Relaxed crystal structures

Al4SnSb2Te (I-42m), relaxed in r2SCAN+rVV10:
{"group": "I-42m", "cell": {"a": 6.186, "c": 12.372}, "sites": [["Al", "8i", 0.2417, 0.2417, 0.1263], ["Sn", "2a", 0, 0, 0], ["Sb", "4d", 0, 0.5, 0.25], ["Te", "2b", 0, 0, 0.5]]}
